Relaxed structures from a DFT study of interstitial O near the interface of amorphous Al2O3 on amorphous InGaZnO4

They can include metastable forms and reference structures, such as a clean host or a free molecule. Learned potentials proposed many of the starting structures, and made any amorphous part.

A periodic cell (Al52Ga20In20O159Zn20, charge -1, net moment 1 μB), relaxed in r2SCAN:
271
Lattice="11 0 0 0 11 0 0 0 25.6374" pbc="T T T"
O 7.591 9.49 0.247
Ga 8.303 3.753 0.33
O 0.293 9.927 0.261
In 2.577 3.948 0.501
Zn 6.931 0.256 0.677
Zn 3.569 0.537 0.682
O 5.725 7.198 0.684
Ga 5.701 5.307 1.092
O 8.981 5.324 1.116
In 3.59 7.517 1.089
O 1.401 7.723 1.142
In 9.427 9.1 1.083
O 5.857 3.227 1.193
In 10.96 6.147 1.178
O 3.845 5.391 1.314
O 3.095 2.203 1.642
O 9.072 2.655 1.629
O 3.362 9.804 1.588
Zn 10.974 2.89 1.655
O 0.408 0.973 1.768
Zn 1.487 9.647 1.856
O 0.931 4.46 2.185
O 5.817 0.281 2.336
O 9.662 7.534 2.545
O 8.825 10.579 2.528
Ga 5.81 2.103 2.586
O 6.4 5.546 2.88
Zn 8.457 5.801 2.978
Ga 10.399 0.298 3.141
O 4.319 7.695 3.098
Ga 2.853 2.011 3.436
Zn 8.86 2.841 3.537
O 0.427 9.714 3.511
In 4.303 9.872 3.481
O 1.084 6.701 3.699
O 7.163 2.054 3.845
O 4.604 2.66 3.906
Zn 4.997 4.68 3.989
Ga 1.336 4.853 3.974
Ga 10.765 7.96 3.974
O 2.915 0.336 4.127
In 7.431 10.915 4.201
O 9.344 4.524 4.269
Zn 2.906 7.099 4.297
In 6.059 7.327 4.301
O 1.635 2.976 4.37
O 10.095 1.443 4.545
O 6.059 9.395 4.455
O 3.203 5.159 4.552
O 7.945 6.883 5.016
Zn 1.633 10.175 5.046
O 2.987 8.821 5.137
Ga 5.711 2.394 5.534
O 6.165 4.205 5.541
O 8.789 10.062 5.579
Zn 0.1 2.903 5.674
O 10.677 8.084 5.766
O 0.828 4.865 5.881
O 6.644 0.906 6.01
In 8.267 4.967 5.975
O 5.038 6.8 6.091
In 2.771 3.997 6.353
O 4.122 2.288 6.59
In 9.777 0.5 6.654
Zn 0.292 6.493 6.738
In 8.709 8.214 6.657
O 0.851 10.724 6.736
In 3.903 8.275 6.955
Zn 2.72 0.895 7.128
O 9.711 2.59 7.09
O 1.475 2.496 7.193
O 4.125 10.383 7.315
Zn 5.621 5.367 7.352
O 9.412 6.226 7.376
O 1.775 7.623 7.59
In 6.378 10.817 7.727
O 7.408 4.393 7.802
O 6.995 8.78 7.76
Ga 0.822 9.231 7.857
O 3.95 4.497 7.988
O 8.454 0.373 8.336
O 10.118 8.878 8.463
In 8.024 2.522 8.557
Ga 4.374 2.713 8.562
O 6.018 1.867 8.676
In 0.224 3.012 8.817
Zn 8.5 5.494 9.019
O 4.182 8.312 9.072
O 3.296 1.146 9.158
O 5.883 6.116 9.199
Ga 3.861 10.193 9.218
O 1.922 9.723 9.33
O 10.941 1.069 9.535
Zn 2.191 7.555 9.571
In 6.312 8.148 9.647
O 9.424 3.802 9.665
O 5.677 10.4 9.777
Ga 9.966 7.861 10.034
Zn 1.631 0.481 10.121
O 1.654 3.81 10.085
O 8.287 7.062 10.159
O 4.473 3.471 10.34
Ga 4.644 5.327 10.29
O 0.43 6.821 10.345
In 9.333 0.098 10.354
Zn 5.982 1.174 10.642
O 7.902 1.622 10.647
O 3.161 6.432 10.772
O 9.816 9.292 11.241
Ga 2.919 2.97 11.264
In 1.143 5.237 11.617
In 9.092 2.983 11.707
O 2.186 1.322 11.78
O 5.926 8.427 11.831
O 5.412 5.914 11.932
Zn 7.411 6.359 11.934
Ga 4.23 7.634 11.891
O 3.247 9.395 11.853
O 4.958 1.557 12.238
O 10.989 3.37 12.334
O 8.243 4.723 12.419
O 9.919 0.868 12.49
O 2.806 4.215 12.591
Zn 3.701 0.137 12.748
Ga 0.702 1.262 12.993
Ga 9.795 8.769 13.031
O 8.245 7.768 13.134
Ga 2.165 8.935 13.309
Zn 4.262 5.14 13.398
O 0.506 8.086 13.387
O 7.672 2.341 13.513
O 3.353 7.269 13.455
Ga 5.804 2.37 13.626
O 0.387 5.502 13.575
Ga 6.65 8.595 13.602
O 1.497 10.708 13.773
O 6.733 10.391 13.951
Al 0.046 3.865 14.145
O 5.93 4.156 14.082
Al 7.85 4.202 14.057
In 8.579 0.602 14.271
O 0.929 2.348 14.405
O 9.63 9.84 14.502
O 4.146 10.89 14.638
Al 0.565 6.815 14.665
O 9.407 3.715 14.884
O 7.598 5.684 15.043
O 5.756 7.737 15.098
O 2.92 9.079 15.086
O 5.441 1.721 15.328
Al 3.68 7.47 15.318
O 4.182 5.716 15.396
Al 1.994 10.522 15.53
Al 5.873 10.964 15.459
O 1.986 6.688 15.629
Al 5.919 5.618 15.705
O 10.222 7.212 15.7
O 3.086 3.394 15.839
O 0.698 4.268 15.992
Al 9.925 8.992 16.049
O 7.633 0.335 16.136
Al 2.467 5.022 16.096
Al 1.373 2.493 16.155
Al 8.617 6.558 16.213
O 0.534 9.719 16.347
O 2.248 0.998 16.37
O 8.264 8.364 16.391
Al 4.613 2.833 16.464
O 10.656 1.918 16.706
Al 9.777 3.482 16.703
O 5.502 9.786 16.744
O 5.784 4.153 16.823
Al 6.561 8.323 16.84
O 8.938 5.107 17.235
O 8.083 2.773 17.288
O 6.75 6.487 17.264
O 3.951 7.675 17.28
Al 7.886 1.086 17.702
Al 7.313 4.28 17.667
O 2.8 10.192 17.775
O 4.348 1.946 17.939
O 2.51 5.233 17.862
Al 4.237 9.307 17.868
O 1.631 2.635 18.133
Al 1.051 9.63 18.054
Al 2.667 1.072 18.177
Al 2.75 6.891 18.346
O 1.405 7.979 18.548
Al 10.894 1.801 18.576
O 10.349 3.558 18.566
O 10.24 9.125 18.555
O 6.499 0.52 18.669
O 9.305 0.79 18.728
Al 1.164 4.316 18.694
O 6.716 8.545 18.671
O 0.899 0.23 18.852
O 0.15 5.79 18.922
Al 7.202 6.838 19.092
Al 9.485 5.086 19.203
O 7.459 4.784 19.343
O 8.951 6.878 19.27
Al 10.727 7.484 19.262
Al 5.157 1.527 19.483
Al 9.499 10.311 19.648
O 4.575 9.36 19.672
Al 6.404 9.993 19.786
O 3.384 0.93 19.92
O 3.464 6.761 19.966
O 5.963 6.432 20.326
O 1.88 4.28 20.396
O 0.445 1.936 20.459
O 6.008 2.834 20.467
O 8.016 10.134 20.512
Al 0.97 0.23 20.723
Al 6.176 4.667 20.785
Al 4.857 7.793 20.759
O 5.609 0.376 20.91
O 2.082 9.794 20.883
O 9.758 4.78 20.952
O 0.117 7.519 21.006
Al 3.772 10.504 20.956
Al 2.956 5.508 21.091
O 10.445 10.394 21.1
Al 1.291 3.011 21.493
O 6.209 8.785 21.512
O 4.395 4.61 21.657
Al 6.618 1.692 21.824
Al 0.057 5.824 21.809
Al 1.673 8.204 21.787
O 3.62 8.248 22.031
Al 7.609 9.626 22.147
O 1.821 6.309 22.184
O 8.283 2.368 22.264
O 7.203 4.885 22.314
Al 8.895 4.22 22.401
O 2.695 2.484 22.524
O 1.003 0.495 22.554
O 0.402 3.976 22.648
O 3.881 10.953 22.774
Al 4.156 3.39 22.922
Al 10.618 10.263 22.883
O 7.024 0.124 23.032
O 9.073 9.094 23.017
O 5.626 2.42 23.138
O 9.808 5.965 23.116
Al 2.478 0.873 23.319
O 0.775 8.88 23.296
O 5.043 6.459 23.646
Al 6.595 5.772 23.729
Al 4.162 7.929 23.653
Al 5.372 10.845 23.74
Al 9.293 7.483 23.788
Al 8.704 1.728 23.881
O 10.005 0.546 24.211
O 9.311 3.558 24.234
O 7.597 7.175 24.223
Al 0.097 3.949 24.347
O 5.375 9.145 24.277
O 4.071 3.492 24.694
O 2.842 8.064 24.782
O 2.156 0.552 24.982
Al 5.721 2.661 25.033
Al 1.057 8.409 25.028
O 6.7 4.615 25.115
O 5.205 0.826 25.228
O 7.507 1.963 25.195
O 1.004 5.16 25.225
Al 6.572 8.234 25.223
O 10.278 7.681 25.255
O 0.587 2.591 25.366
Al 0.45 0.757 25.522

A periodic cell (Al52Ga20In20O159Zn20, charge -2), relaxed in r2SCAN:
271
Lattice="11 0 0 0 11 0 0 0 25.6374" pbc="T T T"
O 7.588 9.476 0.252
O 0.298 9.909 0.257
Ga 8.302 3.754 0.363
In 2.574 3.942 0.518
Zn 6.92 0.24 0.71
O 5.739 7.148 0.691
Zn 3.58 0.556 0.752
Ga 5.692 5.261 1.145
In 3.592 7.505 1.094
O 1.398 7.715 1.14
In 9.434 9.091 1.085
O 5.875 3.204 1.235
O 8.956 5.331 1.15
In 10.95 6.139 1.2
O 3.838 5.384 1.3
O 9.139 2.651 1.593
O 3.389 9.778 1.578
O 3.066 2.217 1.672
Zn 0.038 2.865 1.669
O 0.421 0.948 1.763
Zn 1.517 9.652 1.857
O 0.947 4.462 2.172
O 5.791 0.301 2.328
O 9.671 7.53 2.544
O 8.865 10.563 2.512
Ga 5.88 2.112 2.683
O 6.397 5.481 2.923
Zn 8.474 5.804 3.042
O 4.313 7.66 3.08
Ga 10.424 0.288 3.154
Ga 2.9 2.036 3.489
Zn 8.936 2.845 3.511
O 0.449 9.707 3.498
In 4.337 9.862 3.487
O 1.088 6.693 3.662
O 7.314 1.988 3.804
O 4.641 2.642 3.955
Ga 1.361 4.853 3.961
Ga 10.791 7.962 3.957
O 2.897 0.314 4.06
Zn 5.035 4.601 4.112
O 6.16 9.274 4.245
In 7.44 10.879 4.15
O 9.412 4.506 4.288
Zn 2.909 7.085 4.266
In 6.059 7.243 4.284
O 1.617 2.99 4.361
O 10.151 1.429 4.558
O 3.218 5.161 4.562
O 7.966 6.818 5.002
Zn 1.648 10.188 5.048
O 2.985 8.814 5.084
Zn 0.033 2.988 5.636
O 6.214 4.102 5.615
O 6.218 0.636 5.724
O 10.687 8.14 5.738
O 8.734 10.136 5.655
Ga 5.617 2.345 5.828
O 0.82 4.939 5.859
In 8.319 4.909 6.017
O 5.052 6.805 6.109
In 2.696 4.084 6.405
O 3.874 2.331 6.528
In 8.721 8.23 6.636
In 9.765 0.592 6.692
Zn 0.313 6.564 6.745
O 0.825 10.765 6.728
In 3.885 8.301 6.917
O 9.545 2.734 6.989
Zn 2.577 0.954 7.086
O 1.314 2.577 7.195
O 3.962 10.421 7.215
Zn 5.636 5.439 7.431
O 9.456 6.275 7.352
O 1.787 7.668 7.596
In 6.425 10.867 7.616
O 6.981 8.808 7.71
O 7.414 4.598 7.875
Ga 0.821 9.266 7.858
O 6.02 2.094 7.957
O 3.959 4.533 7.981
O 8.389 0.504 8.319
O 10.125 8.902 8.448
Ga 4.367 2.74 8.525
In 7.966 2.673 8.559
In 0.169 3.147 8.823
Zn 8.553 5.675 9.042
O 4.164 8.389 9.022
O 3.235 1.254 9.103
Ga 3.807 10.291 9.084
O 5.886 6.191 9.303
O 1.912 9.81 9.321
O 10.799 1.197 9.53
Zn 2.292 7.614 9.602
In 6.308 8.25 9.601
O 5.584 10.582 9.592
O 9.454 3.982 9.652
Zn 1.503 0.572 9.987
O 1.681 3.878 10.041
Ga 10.067 7.986 10.096
O 8.371 7.199 10.221
O 4.559 3.45 10.313
Ga 4.733 5.317 10.4
O 0.523 6.891 10.355
In 9.249 0.193 10.488
O 7.818 1.959 10.562
O 3.226 6.435 10.824
Zn 6.295 0.772 10.985
Ga 2.935 3.002 11.14
O 10.294 9.447 11.239
O 7.623 10.406 11.449
In 1.232 5.32 11.62
O 2.186 1.348 11.662
In 9.095 3.151 11.671
O 5.936 8.326 11.69
O 3.298 9.328 11.89
Ga 4.302 7.511 12.039
O 5.415 5.852 12.101
Zn 7.452 6.503 12.051
O 4.998 1.387 12.309
O 10.959 3.624 12.294
Zn 3.642 0.106 12.431
O 2.83 4.152 12.549
O 8.129 4.766 12.516
O 10.057 1.036 12.567
Ga 7.045 9.345 12.822
Ga 0.84 1.26 12.963
Ga 9.95 9.018 12.996
O 8.356 8.036 13.055
Ga 2.303 8.939 13.41
Zn 4.338 4.846 13.475
O 3.332 7.301 13.566
O 0.576 8.25 13.556
O 7.764 2.214 13.687
O 0.567 5.584 13.657
Ga 5.914 1.977 13.769
O 1.72 10.797 13.818
O 6.259 10.397 14.044
O 5.859 3.799 14.105
Al 0.037 3.965 14.096
Al 7.696 4.109 14.096
O 0.861 2.396 14.363
O 9.577 10.034 14.506
In 9.261 1.139 14.749
Al 0.599 6.912 14.733
O 9.396 3.738 14.866
O 7.44 5.575 15.13
O 3.054 9.172 15.184
O 4.064 5.593 15.379
Al 3.698 7.461 15.414
O 5.322 1.462 15.481
O 5.578 7.51 15.515
O 10.13 7.228 15.619
Al 1.912 10.42 15.639
Al 6.189 10.914 15.693
O 1.956 6.738 15.787
O 3.025 3.337 15.871
Al 5.776 5.727 15.885
Al 9.78 9.001 15.945
O 0.641 4.235 16.042
Al 1.363 2.479 16.11
Al 2.437 5.009 16.112
O 7.841 0.33 16.235
Al 8.558 6.529 16.167
O 2.196 0.956 16.344
O 8.174 8.322 16.401
O 0.416 9.669 16.382
O 10.503 1.867 16.534
Al 4.583 2.78 16.476
Al 9.792 3.57 16.701
O 5.489 9.781 16.839
O 5.695 4.143 16.884
Al 6.476 8.234 16.912
O 8.978 5.147 17.246
O 8.046 2.837 17.264
O 6.797 6.357 17.44
O 3.878 7.643 17.408
Al 7.275 4.378 17.658
Al 7.886 1.172 17.791
O 2.694 10.154 17.773
O 2.474 5.177 17.892
Al 4.152 9.292 17.885
O 4.256 1.935 17.984
O 1.518 2.566 18.093
Al 0.934 9.577 18.108
Al 2.607 1.031 18.184
Al 2.664 6.845 18.394
O 10.319 3.513 18.541
O 1.325 7.939 18.599
O 6.477 0.548 18.674
Al 10.863 1.784 18.665
Al 1.14 4.278 18.718
O 6.708 8.504 18.726
O 10.186 9.107 18.678
O 9.289 0.837 18.81
O 0.834 0.203 18.871
O 0.126 5.739 19
Al 7.21 6.821 19.189
Al 9.449 5.037 19.264
Al 10.679 7.447 19.346
O 7.493 4.707 19.394
O 8.941 6.833 19.404
Al 5.099 1.511 19.508
O 4.535 9.341 19.675
Al 9.464 10.329 19.713
Al 6.364 9.973 19.801
O 3.304 0.882 19.944
O 3.424 6.721 19.998
O 1.896 4.212 20.399
O 5.936 6.375 20.355
O 0.44 1.921 20.486
O 5.977 2.791 20.496
O 7.968 10.166 20.543
Al 0.966 0.204 20.757
Al 6.168 4.614 20.809
Al 4.829 7.752 20.759
O 5.552 0.342 20.905
O 2.043 9.748 20.895
O 9.769 4.689 20.995
Al 3.738 10.457 20.984
Al 2.949 5.456 21.116
O 0.095 7.478 21.075
O 10.416 10.416 21.151
Al 1.308 2.974 21.531
O 6.195 8.746 21.492
O 4.386 4.566 21.677
Al 1.658 8.165 21.821
Al 6.593 1.641 21.855
Al 0.053 5.768 21.855
O 3.611 8.238 22.039
O 1.821 6.268 22.205
Al 7.577 9.595 22.166
O 8.262 2.325 22.291
O 7.186 4.852 22.336
Al 8.863 4.181 22.432
O 2.711 2.448 22.549
O 1.013 0.481 22.578
O 0.45 3.967 22.677
O 3.868 10.911 22.796
Al 10.606 10.25 22.922
O 6.97 0.08 23.031
Al 4.162 3.363 22.958
O 9.052 9.069 23.023
O 9.784 5.928 23.133
O 5.623 2.392 23.163
O 0.768 8.866 23.314
Al 2.486 0.848 23.358
O 5.026 6.42 23.629
Al 4.158 7.895 23.661
Al 6.578 5.742 23.756
Al 9.279 7.456 23.796
Al 5.346 10.809 23.783
Al 8.713 1.724 23.918
O 10.002 0.527 24.225
O 9.315 3.535 24.236
O 7.582 7.151 24.226
O 5.372 9.102 24.292
Al 0.1 3.93 24.367
O 4.076 3.471 24.723
O 2.835 8.032 24.777
O 2.174 0.527 25.017
Al 1.055 8.389 25.045
Al 5.727 2.639 25.072
O 6.698 4.577 25.127
O 5.193 0.808 25.246
O 7.506 1.934 25.216
O 0.987 5.153 25.235
O 10.268 7.663 25.255
Al 6.576 8.206 25.252
O 0.606 2.565 25.354
Al 0.464 0.736 25.541

A periodic cell (Al52Ga20In20O159Zn20, charge +2, net moment 2 μB), relaxed in r2SCAN:
271
Lattice="11 0 0 0 11 0 0 0 25.6374" pbc="T T T"
O 7.585 9.493 0.244
Ga 8.31 3.766 0.321
O 0.291 9.935 0.275
In 2.594 3.967 0.49
Zn 6.967 0.27 0.684
Zn 3.564 0.545 0.68
O 5.716 7.203 0.685
Ga 5.712 5.316 1.082
O 8.978 5.343 1.116
In 3.584 7.514 1.098
In 9.419 9.102 1.072
O 5.88 3.246 1.184
In 10.95 6.165 1.177
O 1.4 7.731 1.17
O 3.858 5.385 1.359
O 3.106 2.22 1.632
O 9.09 2.674 1.625
Zn 10.993 2.922 1.648
O 3.348 9.825 1.604
O 0.431 1 1.77
Zn 1.472 9.649 1.871
O 0.919 4.505 2.211
O 5.84 0.299 2.368
O 8.791 10.628 2.476
Ga 5.782 2.131 2.571
O 9.637 7.571 2.584
O 6.395 5.575 2.888
Zn 8.452 5.835 2.961
Ga 10.364 0.334 3.087
O 4.268 7.712 3.119
Ga 2.829 2.043 3.416
Zn 8.818 2.899 3.503
O 0.393 9.76 3.53
In 4.281 9.897 3.485
O 1.022 6.754 3.801
O 7.125 2.118 3.864
O 4.575 2.717 3.881
Zn 4.939 4.723 3.937
Ga 1.322 4.902 3.985
Ga 10.716 8.033 4.027
In 7.359 10.924 4.124
O 2.929 0.389 4.151
O 9.322 4.556 4.287
Zn 2.847 7.167 4.314
In 6.015 7.334 4.291
O 1.646 3.023 4.383
O 10.08 1.481 4.505
O 6.013 9.394 4.484
O 3.179 5.224 4.596
O 7.904 6.918 5.035
Zn 1.619 10.264 5.024
O 2.95 8.883 5.18
Ga 5.712 2.431 5.455
O 6.108 4.26 5.546
O 8.735 10.048 5.478
Zn 0.068 2.953 5.614
O 6.516 0.874 5.945
O 0.797 4.872 5.907
O 10.65 8.171 5.859
In 8.209 5 5.959
O 5.041 6.871 6.143
In 2.751 4.019 6.346
In 9.73 0.528 6.479
O 4.121 2.319 6.579
In 8.605 8.249 6.616
Zn 0.215 6.484 6.711
O 0.798 10.754 6.729
O 9.691 2.603 7.042
In 3.84 8.299 6.974
Zn 2.666 0.921 7.159
O 1.46 2.506 7.172
Zn 5.605 5.405 7.325
O 9.345 6.298 7.398
O 4.032 10.411 7.467
O 1.722 7.607 7.589
Ga 0.721 9.19 7.732
In 6.252 10.822 7.676
O 7.38 4.403 7.801
O 6.958 8.829 7.825
O 3.942 4.526 8.04
O 8.353 0.405 8.126
Ga 4.456 2.743 8.438
In 8.045 2.542 8.512
O 10.039 9.037 8.545
O 6.042 1.855 8.658
In 0.145 2.98 8.727
Zn 8.5 5.482 9.015
O 4.112 8.235 9.132
O 3.234 1.315 9.203
O 5.85 6.089 9.228
O 1.858 9.671 9.298
Ga 3.77 10.112 9.357
Zn 2.164 7.5 9.539
O 10.847 1.088 9.565
O 9.412 3.796 9.663
In 6.261 8.107 9.656
O 5.583 10.38 9.872
O 1.601 3.834 9.996
Ga 9.903 7.904 10.039
In 9.23 10.902 9.963
Zn 1.36 0.207 10.238
Ga 4.563 5.251 10.212
O 0.361 6.857 10.247
O 8.248 7.064 10.186
O 4.458 3.398 10.372
Zn 6.048 1.277 10.557
O 8 1.505 10.589
Ga 2.801 2.574 10.598
O 3.033 6.264 10.818
O 9.775 9.355 11.24
In 0.988 5.274 11.44
O 2.047 1.288 11.643
In 9.142 2.815 11.749
O 3.362 9.362 11.745
O 5.369 5.921 11.89
Zn 7.542 6.282 11.927
Ga 4.168 7.51 11.882
O 5.876 8.446 11.952
O 5.215 1.194 12.252
O 10.893 3.706 12.287
Zn 5.062 10.29 12.334
O 8.099 4.547 12.38
O 10.092 1.046 12.753
O 3.189 3.786 12.793
Ga 9.819 8.897 13.04
Ga 0.893 1.206 13.068
O 8.299 7.742 13.156
O 0.594 8.224 13.292
Ga 2.322 9.132 13.308
O 3.304 2.779 13.499
Zn 4.669 5.183 13.505
O 3.347 7.365 13.493
O 0.932 5.513 13.561
Ga 5.965 2.015 13.683
O 7.826 2.195 13.755
Ga 6.702 8.43 13.769
O 1.526 10.721 13.932
O 5.913 3.819 13.991
O 6.28 10.192 14.05
Al 0.101 4.019 14.086
Al 7.764 4.085 14.057
O 1.046 2.523 14.294
Al 0.757 6.938 14.526
O 9.532 9.888 14.536
In 9.293 1.009 14.78
O 9.456 3.922 14.821
O 7.443 5.604 15.034
O 3.167 9.255 15.065
O 5.779 7.636 15.243
O 4.186 5.715 15.345
Al 3.699 7.545 15.343
O 5.354 1.463 15.381
O 10.261 7.171 15.427
O 2.021 6.8 15.703
Al 1.994 10.422 15.694
Al 6.192 10.923 15.668
O 3.1 3.424 15.858
Al 5.864 5.755 15.943
O 0.696 4.289 16.006
Al 8.722 6.441 15.976
Al 9.91 8.909 15.97
Al 1.405 2.523 16.084
Al 2.458 5.077 16.088
O 7.845 0.277 16.216
O 2.26 1.013 16.299
O 10.536 1.9 16.358
Al 4.638 2.775 16.435
O 8.294 8.19 16.354
O 0.495 9.628 16.377
Al 9.809 3.571 16.655
O 5.777 4.126 16.806
O 5.57 9.743 16.804
Al 6.627 8.26 16.967
O 8.095 2.789 17.207
O 8.933 5.146 17.18
O 3.967 7.667 17.287
O 6.652 6.444 17.425
Al 7.319 4.295 17.659
O 2.75 10.156 17.655
Al 7.927 1.134 17.774
O 4.31 1.945 17.935
O 2.529 5.229 17.851
Al 4.221 9.309 17.859
O 1.538 2.6 18.046
Al 0.992 9.581 18.111
Al 2.648 1.06 18.151
Al 2.766 6.884 18.365
O 10.324 3.512 18.483
O 6.508 0.549 18.648
O 1.405 7.947 18.579
O 10.235 9.102 18.63
O 9.364 0.815 18.745
Al 10.913 1.809 18.714
Al 1.184 4.32 18.674
O 6.844 8.554 18.733
O 0.917 0.229 18.832
O 0.137 5.748 18.898
Al 7.247 6.821 19.177
Al 9.482 5.05 19.252
Al 10.725 7.443 19.315
O 7.514 4.729 19.352
O 8.978 6.832 19.367
Al 5.137 1.523 19.485
O 4.586 9.342 19.634
Al 9.498 10.313 19.689
Al 6.414 9.991 19.819
O 3.357 0.885 19.887
O 3.498 6.741 19.964
O 1.913 4.253 20.362
O 5.989 6.403 20.36
O 0.482 1.937 20.469
O 6.011 2.811 20.463
O 8.014 10.239 20.552
Al 1.012 0.21 20.739
Al 6.182 4.633 20.804
Al 4.878 7.771 20.769
O 5.582 0.362 20.887
O 2.092 9.762 20.858
O 9.817 4.702 20.972
O 0.142 7.476 21.037
Al 3.785 10.475 20.964
Al 2.984 5.487 21.087
O 10.474 10.399 21.106
Al 1.334 3.015 21.509
O 6.238 8.793 21.465
O 4.415 4.588 21.649
Al 6.622 1.666 21.834
Al 1.691 8.186 21.802
Al 0.094 5.789 21.857
O 3.646 8.264 22.025
O 1.868 6.293 22.189
Al 7.617 9.636 22.166
O 8.289 2.352 22.265
O 7.215 4.871 22.314
Al 8.891 4.202 22.41
O 1.033 0.493 22.547
O 2.732 2.469 22.513
O 0.487 3.999 22.67
O 3.892 10.943 22.776
Al 4.177 3.388 22.931
Al 10.636 10.264 22.893
O 7.002 0.117 23.032
O 9.088 9.095 23.012
O 5.639 2.413 23.142
O 9.813 5.95 23.12
Al 2.5 0.87 23.326
O 0.794 8.881 23.301
O 5.048 6.453 23.625
Al 6.604 5.776 23.721
Al 4.161 7.92 23.659
Al 9.3 7.478 23.783
Al 5.368 10.84 23.766
Al 8.728 1.735 23.887
O 10.028 0.551 24.208
O 9.336 3.555 24.223
O 7.6 7.182 24.214
O 5.375 9.135 24.273
Al 0.118 3.96 24.356
O 4.089 3.502 24.698
O 2.843 8.052 24.793
O 2.161 0.549 24.982
Al 5.737 2.66 25.03
Al 1.062 8.416 25.039
O 6.717 4.626 25.109
O 7.525 1.967 25.196
O 1.013 5.174 25.242
Al 6.572 8.232 25.223
O 5.217 0.828 25.251
O 10.284 7.684 25.256
O 0.607 2.602 25.372
Al 0.462 0.767 25.525
